Relaxed structures from a DFT study of HCl adsorbed on Al/Rh-terminated RhAl(110)

They can include metastable forms and reference structures, such as a clean host or a free molecule. Learned potentials proposed many of the starting structures, and made any amorphous part.

A slab (Al32ClHRh32), relaxed in rev-vdW-DF2 with the first 32 atoms held:
66
Lattice="10.3569 0 0 -3.4523 9.7646 0 0 0 22.5" pbc="T T F"
Rh 0.863 1.221 6
Al 3.452 1.221 6
Rh 6.042 1.221 6
Al 8.631 1.221 6
Al 0 3.662 6
Rh 2.589 3.662 6
Al 5.178 3.662 6
Rh 7.768 3.662 6
Rh -0.863 6.103 6
Al 1.726 6.103 6
Rh 4.315 6.103 6
Al 6.905 6.103 6
Al -1.726 8.544 6
Rh 0.863 8.544 6
Al 3.452 8.544 6
Rh 6.042 8.544 6
Al 0 0 8.114
Rh 2.589 0 8.114
Al 5.178 0 8.114
Rh 7.768 0 8.114
Rh -0.863 2.441 8.114
Al 1.726 2.441 8.114
Rh 4.315 2.441 8.114
Al 6.905 2.441 8.114
Al -1.726 4.882 8.114
Rh 0.863 4.882 8.114
Al 3.452 4.882 8.114
Rh 6.042 4.882 8.114
Rh -2.589 7.324 8.114
Al 0 7.324 8.114
Rh 2.589 7.324 8.114
Al 5.179 7.324 8.114
Rh 0.862 1.221 10.187
Al 3.454 1.219 10.247
Rh 6.043 1.22 10.187
Al 8.631 1.221 10.248
Al 0 3.662 10.249
Rh 2.589 3.662 10.187
Al 5.179 3.662 10.247
Rh 7.768 3.661 10.187
Rh -0.863 6.103 10.187
Al 1.726 6.103 10.248
Rh 4.314 6.103 10.187
Al 6.903 6.104 10.247
Al -1.726 8.544 10.247
Rh 0.864 8.543 10.187
Al 3.452 8.544 10.248
Rh 6.041 8.545 10.187
Rh 7.769 0.002 12.252
Rh -0.859 2.446 12.26
Rh 4.318 2.441 12.251
Rh 0.86 4.877 12.259
Rh 6.039 4.882 12.251
Rh -2.59 7.326 12.251
Rh 2.588 7.321 12.253
Rh -0.862 9.762 12.251
Al 0 0.001 12.444
Al 5.179 0 12.439
Al 1.736 2.435 12.427
Al 6.906 2.442 12.444
Al 3.451 4.881 12.444
Al 8.622 4.889 12.427
Al 0 7.322 12.445
Al 5.178 7.324 12.439
H -0.013 3.638 14.469
Cl -0.017 3.633 15.795

A slab (Al32ClHRh32), relaxed in rev-vdW-DF2 with the first 32 atoms held:
66
Lattice="10.3569 0 0 -3.4523 9.7646 0 0 0 22.5" pbc="T T F"
Rh 0.863 1.221 6
Al 3.452 1.221 6
Rh 6.042 1.221 6
Al 8.631 1.221 6
Al 0 3.662 6
Rh 2.589 3.662 6
Al 5.178 3.662 6
Rh 7.768 3.662 6
Rh -0.863 6.103 6
Al 1.726 6.103 6
Rh 4.315 6.103 6
Al 6.905 6.103 6
Al -1.726 8.544 6
Rh 0.863 8.544 6
Al 3.452 8.544 6
Rh 6.042 8.544 6
Al 0 0 8.114
Rh 2.589 0 8.114
Al 5.178 0 8.114
Rh 7.768 0 8.114
Rh -0.863 2.441 8.114
Al 1.726 2.441 8.114
Rh 4.315 2.441 8.114
Al 6.905 2.441 8.114
Al -1.726 4.882 8.114
Rh 0.863 4.882 8.114
Al 3.452 4.882 8.114
Rh 6.042 4.882 8.114
Rh -2.589 7.324 8.114
Al 0 7.324 8.114
Rh 2.589 7.324 8.114
Al 5.179 7.324 8.114
Rh 0.887 1.206 10.187
Rh 6.04 1.234 10.207
Al 8.643 1.215 10.241
Al -0.003 3.659 10.233
Rh 2.584 3.665 10.189
Al 5.176 3.661 10.239
Rh 7.75 3.661 10.205
Rh -0.873 6.11 10.186
Al 1.718 6.115 10.239
Rh 4.33 6.099 10.182
Al -1.735 8.534 10.245
Al 3.449 8.544 10.229
Rh 6.044 8.54 10.188
Rh 0.849 8.558 10.178
Al 3.454 1.233 10.277
Al 6.899 6.099 10.27
Rh -0.854 2.457 12.229
Rh 0.832 4.902 12.245
Rh 2.57 7.35 12.226
Rh 4.301 9.75 12.238
Rh 4.274 2.514 12.268
Rh 5.934 4.888 12.284
Rh 7.761 7.326 12.264
Rh -0.926 9.743 12.307
Al 5.147 0.004 12.406
Al 10.331 0.022 12.444
Al 3.364 4.943 12.39
Al 8.613 4.886 12.394
Al 5.16 7.325 12.435
Al 1.712 2.439 12.454
Al 6.986 2.379 12.472
Al 0.012 7.359 12.457
H -0.493 9.138 13.769
Cl 5.884 3.288 14.319

A slab (Al32ClHRh32), relaxed in rev-vdW-DF2 with the first 32 atoms held:
66
Lattice="10.3569 0 0 -3.4523 9.7646 0 0 0 22.5" pbc="T T F"
Rh 0.863 1.221 6
Al 3.452 1.221 6
Rh 6.042 1.221 6
Al 8.631 1.221 6
Al 0 3.662 6
Rh 2.589 3.662 6
Al 5.178 3.662 6
Rh 7.768 3.662 6
Rh -0.863 6.103 6
Al 1.726 6.103 6
Rh 4.315 6.103 6
Al 6.905 6.103 6
Al -1.726 8.544 6
Rh 0.863 8.544 6
Al 3.452 8.544 6
Rh 6.042 8.544 6
Al 0 0 8.114
Rh 2.589 0 8.114
Al 5.178 0 8.114
Rh 7.768 0 8.114
Rh -0.863 2.441 8.114
Al 1.726 2.441 8.114
Rh 4.315 2.441 8.114
Al 6.905 2.441 8.114
Al -1.726 4.882 8.114
Rh 0.863 4.882 8.114
Al 3.452 4.882 8.114
Rh 6.042 4.882 8.114
Rh -2.589 7.324 8.114
Al 0 7.324 8.114
Rh 2.589 7.324 8.114
Al 5.179 7.324 8.114
Rh 0.844 1.234 10.197
Al 3.452 1.219 10.247
Rh 6.04 1.219 10.184
Rh 7.788 3.648 10.201
Rh 2.59 3.664 10.182
Al 5.179 3.663 10.247
Rh -0.862 6.104 10.184
Al 1.73 6.11 10.246
Rh 4.319 6.1 10.184
Al 6.904 6.102 10.247
Al -1.724 8.544 10.247
Rh 0.859 8.547 10.186
Al 3.447 8.538 10.246
Rh 6.04 8.542 10.182
Al 8.629 1.219 10.264
Al 0.001 3.664 10.264
Rh 0.876 4.902 12.25
Rh 4.301 9.746 12.25
Rh 2.58 0.006 12.254
Rh 4.315 2.441 12.255
Rh 9.489 2.444 12.333
Rh 6.046 4.879 12.251
Rh -2.589 7.323 12.255
Rh 2.588 7.324 12.256
Al 1.757 2.45 12.381
Al 6.874 2.433 12.395
Al -1.729 4.914 12.396
Al 3.464 4.895 12.449
Al 5.17 7.308 12.449
Al 6.907 9.733 12.38
Al 0.006 7.341 12.454
Al 1.711 9.753 12.454
Cl -0.842 2.423 15.027
H 0.182 1.668 15.305

A slab (Al32ClHRh32), relaxed in rev-vdW-DF2 with the first 32 atoms held:
66
Lattice="10.3569 0 0 -3.4523 9.7646 0 0 0 22.5" pbc="T T F"
Rh 0.863 1.221 6
Al 3.452 1.221 6
Rh 6.042 1.221 6
Al 8.631 1.221 6
Al 0 3.662 6
Rh 2.589 3.662 6
Al 5.178 3.662 6
Rh 7.768 3.662 6
Rh -0.863 6.103 6
Al 1.726 6.103 6
Rh 4.315 6.103 6
Al 6.905 6.103 6
Al -1.726 8.544 6
Rh 0.863 8.544 6
Al 3.452 8.544 6
Rh 6.042 8.544 6
Al 0 0 8.114
Rh 2.589 0 8.114
Al 5.178 0 8.114
Rh 7.768 0 8.114
Rh -0.863 2.441 8.114
Al 1.726 2.441 8.114
Rh 4.315 2.441 8.114
Al 6.905 2.441 8.114
Al -1.726 4.882 8.114
Rh 0.863 4.882 8.114
Al 3.452 4.882 8.114
Rh 6.042 4.882 8.114
Rh -2.589 7.324 8.114
Al 0 7.324 8.114
Rh 2.589 7.324 8.114
Al 5.179 7.324 8.114
Rh 0.864 1.22 10.187
Al 3.452 1.221 10.248
Rh 6.041 1.221 10.187
Al 8.631 1.221 10.247
Al 0.002 3.661 10.247
Rh 2.59 3.662 10.187
Al 5.179 3.662 10.248
Rh 7.767 3.662 10.187
Rh -0.863 6.103 10.187
Al 1.726 6.103 10.247
Rh 4.315 6.102 10.187
Al 6.904 6.103 10.249
Al -1.726 8.544 10.248
Rh 0.862 8.544 10.187
Al 3.451 8.545 10.247
Rh 6.042 8.544 10.187
Rh 7.767 0.003 12.251
Rh -0.862 2.439 12.251
Rh 4.317 2.443 12.252
Rh 0.866 4.883 12.251
Rh 6.045 4.887 12.26
Rh 2.586 7.324 12.251
Rh 7.764 7.319 12.259
Rh -0.864 9.763 12.252
Al 5.178 0.001 12.439
Al 1.727 2.441 12.439
Al 6.905 2.443 12.445
Al -1.717 4.875 12.428
Al 3.454 4.883 12.444
Al -0.001 7.322 12.444
Al 5.169 7.33 12.428
Al -3.453 9.763 12.444
H 6.896 6.092 14.463
Cl 6.905 6.11 15.79

A slab (Al32ClHRh32), relaxed in rev-vdW-DF2 with the first 32 atoms held:
66
Lattice="10.3569 0 0 -3.4523 9.7646 0 0 0 22.5" pbc="T T F"
Rh 0.863 1.221 6
Al 3.452 1.221 6
Rh 6.042 1.221 6
Al 8.631 1.221 6
Al 0 3.662 6
Rh 2.589 3.662 6
Al 5.178 3.662 6
Rh 7.768 3.662 6
Rh -0.863 6.103 6
Al 1.726 6.103 6
Rh 4.315 6.103 6
Al 6.905 6.103 6
Al -1.726 8.544 6
Rh 0.863 8.544 6
Al 3.452 8.544 6
Rh 6.042 8.544 6
Al 0 0 8.114
Rh 2.589 0 8.114
Al 5.178 0 8.114
Rh 7.768 0 8.114
Rh -0.863 2.441 8.114
Al 1.726 2.441 8.114
Rh 4.315 2.441 8.114
Al 6.905 2.441 8.114
Al -1.726 4.882 8.114
Rh 0.863 4.882 8.114
Al 3.452 4.882 8.114
Rh 6.042 4.882 8.114
Rh -2.589 7.324 8.114
Al 0 7.324 8.114
Rh 2.589 7.324 8.114
Al 5.179 7.324 8.114
Rh 0.864 1.22 10.187
Al 3.452 1.221 10.248
Rh 6.042 1.221 10.188
Al 8.631 1.221 10.248
Al 0 3.661 10.248
Rh 2.589 3.662 10.188
Al 5.176 3.659 10.245
Rh 7.768 3.662 10.186
Rh -0.863 6.102 10.188
Al 1.726 6.103 10.248
Rh 4.315 6.103 10.186
Al 6.907 6.106 10.245
Al -1.726 8.544 10.248
Rh 0.862 8.545 10.187
Al 3.452 8.544 10.248
Rh 6.041 8.544 10.188
Rh 2.589 0 12.253
Rh 7.768 0 12.252
Rh -0.863 2.441 12.251
Rh 4.316 2.442 12.253
Rh 0.863 4.882 12.252
Rh 6.041 4.881 12.252
Rh 2.588 7.324 12.251
Rh 7.767 7.322 12.252
Al 5.179 0.001 12.44
Al 10.356 -0.001 12.44
Al 1.726 2.442 12.44
Al 6.907 2.443 12.444
Al 3.453 4.885 12.443
Al 8.628 4.879 12.445
Al -0.001 7.322 12.44
Al 5.176 7.321 12.444
H 5.997 4.832 14.522
Cl 5.997 4.848 15.856
